Relaxed crystal structures

Mg6VO8 (I4/mmm), relaxed in r2SCAN+U:
{"group": "I4/mmm", "cell": {"a": 5.962, "c": 8.339}, "sites": [["V", "2a", 0, 0, 0], ["Mg", "4c", 0, 0.5, 0], ["Mg", "8f", 0.25, 0.25, 0.25], ["O", "4d", 0, 0.5, 0.25], ["O", "4e", 0, 0, 0.2267], ["O", "8h", 0.2324, 0.2324, 0]]}

Al7VO12 (R3), relaxed in r2SCAN+U:
{"group": "R3", "cell": {"a": 4.803, "c": 26.193}, "sites": [["V", "3a", 0, 0, 0.0732], ["Al", "3a", 0, 0, 0.177], ["Al", "3a", 0, 0, 0.3236], ["Al", "3a", 0, 0, 0.4262], ["Al", "3a", 0, 0, 0.5738], ["Al", "3a", 0, 0, 0.6748], ["Al", "3a", 0, 0, 0.825], ["Al", "3a", 0, 0, 0.926], ["O", "9b", 0.686, -0.0027, 0.1268], ["O", "9b", 0.288, -0.0196, 0.374], ["O", "9b", 0.6925, -0.0017, 0.6246], ["O", "9b", 0.3055, -0.0011, 0.8756]]}

Mg10VO12 (C2), relaxed in r2SCAN+U:
{"group": "C2", "cell": {"a": 5.135, "b": 8.936, "c": 9.76, "beta": 100.53}, "sites": [["Mg", "2a", 0, 0, 0], ["Mg", "2a", 0, 0.3303, 0], ["Mg", "2a", 0, 0.6618, 0], ["Mg", "2b", 0, 0.4944, 0.5], ["Mg", "4c", 0.2393, 0.9918, 0.7455], ["Mg", "4c", 0.2453, 0.6681, 0.7468], ["Mg", "4c", 0.2458, 0.8326, 0.2526], ["V", "2b", 0, 0.1665, 0.5], ["O", "4c", 0.1013, 0.3232, 0.3761], ["O", "4c", 0.1212, 0.8303, 0.8706], ["O", "4c", 0.1217, 0.4971, 0.8729], ["O", "4c", 0.1263, 0.1646, 0.8769], ["O", "4c", 0.1344, 0.0137, 0.3739], ["O", "4c", 0.1631, 0.6531, 0.3801]]}

Mg15V2O18 (C2/m), relaxed in r2SCAN+U:
{"group": "C2/m", "cell": {"a": 5.157, "b": 8.893, "c": 14.517, "beta": 90.49}, "sites": [["Mg", "2a", 0, 0, 0], ["Mg", "4g", 0, 0.3333, 0], ["Mg", "4i", 0.3176, 0, 0.6636], ["Mg", "4i", 0.3396, 0, 0.1672], ["Mg", "8j", 0.1644, 0.1675, 0.8327], ["Mg", "8j", 0.1691, 0.1626, 0.3339], ["V", "4h", 0, 0.328, 0.5], ["O", "4i", 0.0052, 0, 0.2526], ["O", "4i", 0.3306, 0, 0.9164], ["O", "4i", 0.3682, 0, 0.4172], ["O", "8j", 0.0056, 0.3336, 0.2501], ["O", "8j", 0.1681, 0.1663, 0.0837], ["O", "8j", 0.1677, 0.1816, 0.5845]]}

Mg21V2O24 (P2/m), relaxed in r2SCAN+U:
{"group": "P2/m", "cell": {"a": 5.14, "b": 8.925, "c": 9.849, "beta": 100.52}, "sites": [["V", "2j", 0.5, 0.1601, 0], ["Mg", "2i", 0, 0.3279, 0], ["Mg", "1e", 0.5, 0.5, 0], ["Mg", "2m", 0.7568, 0, 0.2494], ["Mg", "4o", 0.7463, 0.3346, 0.2524], ["Mg", "2n", 0.2431, 0.5, 0.2507], ["Mg", "4o", 0.2416, 0.1638, 0.2449], ["Mg", "1g", 0.5, 0, 0.5], ["Mg", "2l", 0.5, 0.3315, 0.5], ["Mg", "1f", 0, 0.5, 0.5], ["Mg", "2k", 0, 0.1673, 0.5], ["O", "2m", 0.3957, 0, 0.1266], ["O", "4o", 0.8538, 0.177, 0.1273], ["O", "4o", 0.3713, 0.3307, 0.1234], ["O", "2n", 0.8726, 0.5, 0.1249], ["O", "2m", 0.1232, 0, 0.3719], ["O", "4o", 0.1239, 0.3335, 0.375], ["O", "2n", 0.6212, 0.5, 0.3742], ["O", "4o", 0.6231, 0.1664, 0.3759]]}

Mg9V2O12 (C2/m), relaxed in r2SCAN+U:
{"group": "C2/m", "cell": {"a": 5.141, "b": 8.906, "c": 9.803, "beta": 100.08}, "sites": [["V", "4g", 0, 0.3334, 0], ["Mg", "4i", 0.7585, 0, 0.2482], ["Mg", "8j", 0.2445, 0.1619, 0.2478], ["Mg", "2d", 0, 0.5, 0.5], ["Mg", "4h", 0, 0.1689, 0.5], ["O", "4i", 0.4009, 0, 0.126], ["O", "8j", 0.3625, 0.3205, 0.126], ["O", "4i", 0.1234, 0, 0.3721], ["O", "8j", 0.1256, 0.3338, 0.3753]]}

Ni9V2O12 (C2/m), relaxed in r2SCAN+U:
{"group": "C2/m", "cell": {"a": 5.133, "b": 8.865, "c": 9.76, "beta": 99.33}, "sites": [["V", "4g", 0, 0.3287, 0], ["Ni", "4i", 0.7645, 0, 0.248], ["Ni", "8j", 0.2519, 0.162, 0.2496], ["Ni", "2d", 0, 0.5, 0.5], ["Ni", "4h", 0, 0.168, 0.5], ["O", "4i", 0.4118, 0, 0.1244], ["O", "8j", 0.3742, 0.3196, 0.1261], ["O", "4i", 0.1276, 0, 0.375], ["O", "8j", 0.1285, 0.3337, 0.3748]]}

Mg15V2O18 (C2), relaxed in r2SCAN+U:
{"group": "C2", "cell": {"a": 5.126, "b": 8.931, "c": 28.99, "beta": 90.57}, "sites": [["Mg", "4c", 0.0063, 0, 0.1257], ["Mg", "4c", 0.0063, 0.3334, 0.1257], ["Mg", "4c", 0.0063, 0.6667, 0.1257], ["Mg", "4c", 0.01, 0.0003, 0.3764], ["Mg", "4c", 0.0242, 0.3373, 0.3771], ["Mg", "4c", 0.0236, 0.663, 0.3779], ["Mg", "4c", 0.1513, 0.1679, 0.7068], ["Mg", "4c", 0.1508, 0.832, 0.7068], ["Mg", "4c", 0.1537, 0.5002, 0.7067], ["Mg", "4c", 0.1646, 0.1667, 0.9581], ["Mg", "4c", 0.1646, 0.5, 0.9581], ["Mg", "4c", 0.1646, 0.8333, 0.9581], ["Mg", "4c", 0.1771, 0.1666, 0.2094], ["Mg", "4c", 0.1772, 0.5, 0.2095], ["Mg", "4c", 0.1772, 0.8334, 0.2094], ["V", "4c", 0.1761, 0.162, 0.4606], ["V", "4c", 0.1884, 0.8448, 0.4601], ["O", "2a", 0, 0, 0], ["O", "2a", 0, 0.3333, 0], ["O", "2a", 0, 0.6667, 0], ["O", "2b", 0, 0.0126, 0.5], ["O", "2b", 0, 0.3232, 0.5], ["O", "2b", 0, 0.6964, 0.5], ["O", "4c", 0.0117, 0, 0.2514], ["O", "4c", 0.0131, 0.3338, 0.2514], ["O", "4c", 0.0131, 0.6662, 0.2513], ["O", "4c", 0.1286, 0.1804, 0.5822], ["O", "4c", 0.1342, 0.8198, 0.5817], ["O", "4c", 0.1582, 0.1667, 0.8324], ["O", "4c", 0.1583, 0.5, 0.8324], ["O", "4c", 0.1582, 0.8333, 0.8324], ["O", "4c", 0.1709, 0.1667, 0.0838], ["O", "4c", 0.1709, 0.5, 0.0838], ["O", "4c", 0.1709, 0.8333, 0.0838], ["O", "4c", 0.173, 0.4975, 0.5825], ["O", "4c", 0.1831, 0.5002, 0.336], ["O", "4c", 0.1833, 0.8333, 0.3347], ["O", "4c", 0.1839, 0.1666, 0.3347]]}
